Relaxed surfaces of MnGe2Se4 (P21/m)

Miller indices refer to the conventional cell with roughly a = 6.3 Å, b = 7.7 Å, c = 7.5 Å, beta = 90.5°. A slab's termination, or an adsorbate's site, needn't be the most stable one. Unless it was free, the lattice is the bulk crystal's, which may come from another functional.

A (101) slab (12 Ge, 6 Mn and 24 Se atoms), relaxed in r2SCAN+rVV10:
42
Lattice="7.454 0 0 0 9.3999 0 0 0 32.8637" pbc="T T F"
Ge 5.443 7.871 8.921
Ge 1.749 7.835 8.969
Se 3.595 0.189 9.197
Se 7.355 0.154 9.192
Se 5.326 7.327 11.358
Se 1.606 7.426 11.426
Se 5.612 1.739 11.641
Mn 3.715 9.13 11.635
Mn 7.23 9.086 11.632
Ge 1.935 4.101 12.08
Se 1.884 1.501 12.204
Ge 5.641 3.16 13.47
Se 0.091 4.587 13.775
Se 3.751 4.615 13.777
Se 3.667 8.479 14.144
Se 7.421 8.501 14.16
Ge 1.833 0.631 14.423
Se 5.586 2.169 15.679
Ge 5.548 9.037 15.768
Se 1.859 1.882 16.379
Mn 0 3.836 16.432
Mn 3.727 3.836 16.432
Se 5.595 5.789 16.485
Ge 1.906 8.034 17.095
Se 1.868 5.503 17.185
Ge 5.621 7.041 18.441
Se 0.033 8.571 18.704
Se 3.787 8.592 18.72
Se 3.703 3.057 19.087
Se 7.363 3.084 19.089
Ge 1.813 4.512 19.393
Se 5.57 6.17 20.66
Ge 5.519 3.57 20.784
Se 1.842 5.933 21.222
Mn 3.739 7.941 21.228
Mn 0.224 7.985 21.232
Se 5.848 0.246 21.438
Se 2.128 0.345 21.505
Se 0.099 7.518 23.672
Se 3.859 7.483 23.667
Ge 2.011 9.2 23.943
Ge 5.705 9.237 23.894

A (102) slab (16 Ge, 8 Mn and 32 Se atoms), relaxed in r2SCAN+rVV10:
56
Lattice="7.454 0 0 0 14.1478 0 0 0 32.5534" pbc="T T F"
Se 7.392 13.437 9.212
Se 3.642 13.471 9.198
Ge 1.79 11.758 9.628
Ge 5.484 11.764 9.558
Ge 1.99 3.962 10.526
Se 5.663 1.676 10.942
Se 1.931 1.617 11.509
Mn 3.784 13.937 11.633
Mn 7.244 13.878 11.655
Se 0.168 5.072 11.921
Se 3.803 5.108 11.864
Se 5.361 12.13 12.028
Se 1.655 12.283 12.063
Ge 5.698 3.659 12.151
Ge 1.831 9.563 13.703
Ge 1.872 1.652 13.899
Se 5.62 7.241 13.937
Se 3.703 0.1 14.199
Se 7.453 0.13 14.2
Se 5.621 3.552 14.558
Mn 3.778 5.438 14.633
Mn 0.014 5.426 14.683
Se 1.884 7.212 14.856
Se 3.655 10.578 15.149
Se 7.45 10.595 15.116
Se 1.903 3.527 15.243
Ge 5.565 9.114 15.296
Ge 5.578 1.21 15.511
Ge 1.876 0.703 17.043
Ge 1.889 6.947 17.257
Se 5.551 12.535 17.311
Se 0.004 5.466 17.437
Se 3.799 5.484 17.404
Se 5.57 8.85 17.697
Mn 3.676 10.624 17.92
Mn 7.44 10.636 17.871
Se 1.833 12.509 17.996
Se 0.001 1.784 18.353
Se 3.751 1.814 18.355
Se 1.834 8.821 18.616
Ge 5.582 0.262 18.654
Ge 5.623 6.498 18.85
Ge 1.756 12.402 20.403
Se 5.799 3.779 20.49
Se 2.093 3.932 20.525
Se 7.286 10.989 20.633
Se 3.651 10.954 20.69
Mn 3.67 2.125 20.92
Mn 0.21 2.184 20.899
Se 5.523 0.297 21.044
Se 1.791 0.238 21.611
Ge 5.464 12.099 22.028
Ge 5.664 4.304 22.925
Ge 1.97 4.298 22.995
Se 0.062 2.625 23.342
Se 3.812 2.591 23.355

A (001) slab (8 Ge, 4 Mn and 16 Se atoms), relaxed in r2SCAN+rVV10:
28
Lattice="6.2999 0 0 0 7.454 0 0 0 27.5887" pbc="T T F"
Ge 3.068 5.59 7.182
Se 4.729 3.774 7.778
Se 4.73 7.406 7.778
Se 1.277 1.862 8.55
Ge 3.582 1.863 8.683
Se 1.625 5.59 9.263
Mn 0.001 0.032 10.071
Mn 0.003 3.693 10.07
Se 4.622 1.863 10.861
Ge 2.699 5.589 11.42
Se 5.012 5.589 11.569
Se 1.529 0.007 12.378
Se 1.528 3.718 12.377
Ge 3.164 1.863 12.981
Ge 3.712 5.591 14.608
Se 5.349 3.736 15.212
Se 5.347 7.447 15.211
Se 1.864 1.865 16.019
Ge 4.177 1.865 16.168
Se 2.255 5.591 16.727
Mn 0.574 3.761 17.519
Mn 0.576 7.422 17.518
Se 5.252 1.864 18.326
Ge 3.295 5.591 18.905
Se 5.599 5.592 19.039
Se 2.147 0.048 19.811
Se 2.147 3.68 19.81
Ge 3.808 1.864 20.406
